Relaxed structures: Fm-3m LaSe(100) on Pmmn Ag3Sn(001)

6 cells of LaSe(100) on 4 of Ag3Sn(001), with [001] along [010]; the film is strained by +4.4% and −1.0% in the plane and −0.3% along its normal. The learned potential PET-MAD placed the film on the substrate, for up to three pairs of terminations. DFT then relaxed up to 6 Å on each side of the interface, with the rest of the substrate held and the rest of the film rigid, and the same atoms of each slab alone.

The interface (72 Ag, 24 La, 24 Se and 24 Sn atoms), relaxed in r2SCAN+rVV10:
144
Lattice="0 6.0215 0 -19.0541 0 0 0 0 40.32" pbc="T T F"
Sn -16.671 0.001 7.234
Sn -11.908 0.001 7.234
Sn -7.144 0.001 7.234
Sn -2.381 0.001 7.234
Ag -16.67 3.011 7.467
Ag -11.907 3.011 7.467
Ag -7.143 3.011 7.467
Ag -2.38 3.011 7.467
Ag -19.05 1.472 8.11
Ag -14.287 1.472 8.11
Ag -9.523 1.472 8.11
Ag -4.76 1.472 8.11
Ag -14.289 4.548 8.113
Ag -9.525 4.548 8.113
Ag -4.762 4.548 8.113
Ag 0.002 4.548 8.113
Ag -16.671 1.474 9.862
Ag -11.908 1.474 9.862
Ag -7.144 1.474 9.862
Ag -2.381 1.474 9.862
Ag -16.672 4.544 9.864
Ag -11.908 4.544 9.864
Ag -7.145 4.544 9.864
Ag -2.381 4.544 9.864
Sn -14.291 3.009 10.72
Sn -9.527 3.009 10.72
Sn -4.764 3.009 10.72
Sn 0 3.009 10.72
Ag -14.293 6.021 10.664
Ag -9.529 6.021 10.664
Ag -4.765 6.021 10.664
Ag -0.002 6.021 10.664
Sn -16.672 0 12.444
Sn -11.909 0 12.444
Sn -7.145 0 12.444
Sn -2.382 0 12.444
Ag -16.672 3.011 12.47
Ag -11.909 3.011 12.47
Ag -7.145 3.011 12.47
Ag -2.382 3.011 12.47
Ag -14.291 1.505 13.316
Ag -9.527 1.505 13.316
Ag -4.764 1.505 13.316
Ag 0 1.505 13.316
Ag -14.291 4.517 13.316
Ag -9.527 4.517 13.316
Ag -4.764 4.517 13.316
Ag 0 4.517 13.316
Ag -16.672 1.506 15.001
Ag -11.909 1.506 15.001
Ag -7.145 1.506 15.001
Ag -2.382 1.506 15.001
Ag -16.672 4.516 15.001
Ag -11.909 4.516 15.001
Ag -7.145 4.516 15.001
Ag -2.382 4.516 15.001
Ag -14.291 0 15.847
Ag -9.527 0 15.847
Ag -4.764 0 15.847
Ag 0 0 15.847
Sn -14.291 3.011 15.872
Sn -9.527 3.011 15.872
Sn -4.764 3.011 15.872
Sn 0 3.011 15.872
Sn -7.149 0.025 17.651
Sn -2.379 0.024 17.654
Ag -16.672 2.99 17.678
Ag -11.911 2.991 17.677
Ag -7.143 3.039 17.679
Ag -2.385 3.038 17.68
Sn -16.676 6.003 17.653
Sn -11.906 6.004 17.654
Ag -4.763 1.563 18.444
Ag -14.291 4.463 18.441
Ag -19.041 1.537 18.458
Ag -14.292 1.499 18.453
Ag -9.542 1.539 18.457
Ag -9.514 4.49 18.456
Ag -4.764 4.53 18.453
Ag -0.015 4.488 18.456
Ag -7.143 1.505 20.234
Ag -2.385 1.505 20.24
Ag -16.669 4.522 20.235
Ag -11.913 4.523 20.239
Ag -16.653 1.478 20.317
Ag -11.929 1.481 20.315
Ag -2.404 4.549 20.32
Ag -7.126 4.553 20.318
Ag -9.529 0.002 20.876
Ag -4.764 0.041 20.904
Ag 0.001 0 20.877
Ag -14.29 5.986 20.897
Sn -14.293 3.04 20.961
Sn -9.524 3.013 20.972
Sn -4.767 2.987 20.958
Sn -0.001 3.012 20.973
La -7.917 1.544 23.453
La -1.588 1.542 23.46
La -17.442 4.46 23.456
La -11.117 4.464 23.46
La -14.279 1.485 23.764
La -4.752 4.52 23.769
Se -17.424 1.451 24.013
Se -11.137 1.454 24.013
Se -4.753 1.475 24.018
Se -14.281 4.53 24.02
Se -7.896 4.552 24.015
Se -1.608 4.551 24.015
Se -7.925 1.494 26.791
Se -1.581 1.494 26.792
Se -17.451 4.5 26.791
Se -11.108 4.5 26.792
Se -14.279 1.49 26.873
Se -4.752 4.503 26.875
La -17.469 1.489 26.961
La -11.091 1.489 26.961
La -4.754 1.496 26.971
La -14.28 4.497 26.972
La -7.941 4.505 26.961
La -1.565 4.505 26.962
Se -17.459 1.492 29.937
Se -11.108 1.492 29.937
Se -4.756 1.492 29.937
Se -14.283 4.502 29.937
Se -7.932 4.502 29.937
Se -1.581 4.502 29.937
La -14.28 1.492 29.98
La -7.928 1.492 29.98
La -1.577 1.492 29.98
La -17.455 4.502 29.98
La -11.104 4.502 29.98
La -4.753 4.502 29.98
La -17.464 1.495 32.822
La -11.112 1.495 32.822
La -4.761 1.495 32.822
La -14.288 4.506 32.822
La -7.937 4.506 32.822
La -1.585 4.506 32.822
Se -14.285 1.495 33.111
Se -7.934 1.495 33.111
Se -1.582 1.495 33.111
Se -17.461 4.506 33.111
Se -11.109 4.506 33.111
Se -4.758 4.506 33.111

The strained slab of Fm-3m LaSe(100) alone (24 La and 24 Se atoms), relaxed in r2SCAN+rVV10:
48
Lattice="0 6.0215 0 -19.0541 0 0 0 0 22.4" pbc="T T F"
Se -17.459 1.489 6.513
Se -11.107 1.489 6.513
Se -4.756 1.489 6.512
Se -14.28 4.5 6.512
Se -7.929 4.5 6.513
Se -1.577 4.5 6.513
La -14.284 1.489 6.824
La -7.932 1.489 6.823
La -1.581 1.489 6.824
La -17.455 4.5 6.824
La -11.105 4.5 6.823
La -4.752 4.5 6.824
La -17.452 1.487 9.646
La -11.102 1.487 9.646
La -4.749 1.487 9.646
La -14.281 4.498 9.646
La -7.931 4.498 9.646
La -1.581 4.498 9.646
Se -14.277 1.487 9.726
Se -7.925 1.487 9.725
Se -1.573 1.487 9.726
Se -17.458 4.498 9.725
Se -11.106 4.498 9.726
Se -4.755 4.498 9.726
Se -17.455 1.486 12.683
La -14.276 1.486 12.726
Se -11.104 1.486 12.683
La -7.925 1.486 12.726
Se -4.753 1.486 12.683
La -1.573 1.486 12.726
La -17.451 4.497 12.726
Se -14.28 4.497 12.683
La -11.1 4.497 12.726
Se -7.928 4.497 12.683
La -4.749 4.497 12.726
Se -1.577 4.497 12.683
La -17.46 1.49 15.568
La -11.108 1.49 15.568
La -4.757 1.49 15.568
La -14.284 4.5 15.568
La -7.933 4.5 15.568
La -1.581 4.5 15.568
Se -14.281 1.49 15.858
Se -7.93 1.49 15.858
Se -1.579 1.49 15.858
Se -17.457 4.5 15.858
Se -11.106 4.5 15.858
Se -4.754 4.5 15.858
